Relaxed structures: P63/mmc Ti(10-10) on Pnma GeSe(100)

4 cells of Ti(10-10) on 3 of GeSe(100), with [0001] along [001]; the film is strained by −1.4% and −3.1% in the plane and +2.7% along its normal. The learned potential PET-MAD placed the film on the substrate, for up to three pairs of terminations. DFT then relaxed up to 6 Å on each side of the interface, with the rest of the substrate held and the rest of the film rigid, and the same atoms of each slab alone.

The strained slab of P63/mmc Ti(10-10) alone (Ti40), relaxed in r2SCAN+rVV10:
40
Lattice="0 4.5711 0 -11.3563 0 0 0 0 25.6" pbc="T T F"
Ti -9.492 3.502 7.187
Ti -6.653 3.502 7.187
Ti -3.814 3.502 7.187
Ti -0.975 3.502 7.187
Ti -10.91 1.216 8.146
Ti -8.071 1.216 8.146
Ti -5.232 1.216 8.146
Ti -2.393 1.216 8.146
Ti -10.914 3.503 9.667
Ti -8.075 3.503 9.667
Ti -5.236 3.503 9.667
Ti -2.397 3.503 9.667
Ti -9.495 1.219 10.731
Ti -6.656 1.219 10.731
Ti -3.817 1.219 10.731
Ti -0.978 1.219 10.731
Ti -9.494 3.503 12.293
Ti -6.654 3.503 12.293
Ti -3.815 3.503 12.293
Ti -0.976 3.503 12.293
Ti -10.914 1.218 13.308
Ti -8.075 1.218 13.308
Ti -5.236 1.218 13.308
Ti -2.397 1.218 13.308
Ti -10.911 3.505 14.871
Ti -8.072 3.505 14.871
Ti -5.233 3.505 14.871
Ti -2.394 3.505 14.871
Ti -9.496 1.219 15.917
Ti -6.657 1.219 15.917
Ti -3.818 1.219 15.917
Ti -0.979 1.219 15.917
Ti -9.494 3.5 17.406
Ti -6.654 3.5 17.406
Ti -3.815 3.5 17.406
Ti -0.976 3.5 17.406
Ti -10.919 1.217 18.397
Ti -8.08 1.217 18.397
Ti -5.241 1.217 18.397
Ti -2.402 1.217 18.397
